Relaxed point defects in CuTe2Br (P21/c)

Each is one defect in a periodic cell, named by the atoms that it adds and removes. Nearby atoms may have rearranged, and its site needn't be the most stable one. Unless it was free, the lattice is the bulk crystal's, which may come from another functional.

One Cu vacancy (Br16Cu15Te32), relaxed in r2SCAN+rVV10:
63
Lattice="5.5464 0 -10.989 8.3457 -10.0496 0.0172 -22.2379 0 10.9545" pbc="T T T"
Br 4.166 -0.662 -9.801
Te 9.649 -8.515 -9.388
Cu 2.679 -1.798 -8.294
Cu 5.665 -4.219 -8.221
Te 7.062 -5.99 -7.068
Te -1.261 -1.011 -7.083
Te 1.319 -0.057 -7.059
Br 4.197 -8.042 -6.755
Br 4.15 -3.022 -6.727
Br 1.36 -7.052 -4.215
Br 1.369 -2.011 -4.222
Te -4.07 -5 -3.966
Te 4.269 -4.995 -3.96
Te -4.075 0 -3.96
Te 6.833 -9.057 -3.904
Te -1.518 -3.977 -3.907
Cu -8.463 -0.75 -2.77
Cu 2.893 -8.296 -2.75
Cu -0.128 -5.747 -2.742
Cu -5.444 -3.265 -2.741
Cu 2.887 -3.258 -2.749
Cu -0.129 -0.758 -2.731
Te -1.506 -7.504 -1.554
Te -4.077 -6.531 -1.58
Te 4.276 -6.536 -1.57
Te -9.864 -2.477 -1.568
Te -4.078 -1.501 -1.554
Te 6.842 -7.517 -1.517
Te -1.499 -2.475 -1.477
Br 1.393 -9.557 -1.266
Br -6.953 -4.545 -1.276
Br 1.407 -4.534 -1.265
Br -9.778 -5.514 1.228
Br -9.724 -0.485 1.248
Br -1.371 -5.516 1.289
Te -6.813 -7.634 1.533
Te 1.531 -7.563 1.547
Te -12.662 -3.485 1.533
Te -6.852 -2.585 1.539
Te -15.225 -2.45 1.526
Te -4.245 -8.458 1.553
Te -4.299 -3.584 1.596
Cu 0.148 -9.303 2.749
Cu -8.236 -4.343 2.724
Cu -11.211 -1.78 2.703
Cu -11.19 -6.789 2.803
Cu -2.864 -6.741 2.807
Te -15.179 -0.833 3.824
Te -6.891 -6.141 3.903
Te -12.615 -5.017 3.917
Te -12.608 -0.057 3.917
Te -4.33 -5.07 3.996
Br -9.696 -8.02 4.212
Br -9.704 -3.013 4.199
Br -12.542 -7.033 6.732
Br -12.517 -2.045 6.767
Te -9.624 -9.988 6.974
Te -7.045 -9.042 7.045
Te -15.401 -4.014 7.034
Cu -11.012 -8.266 8.194
Cu -14.023 -5.771 8.226
Te -17.967 -1.479 9.36
Br -12.483 -9.547 9.687
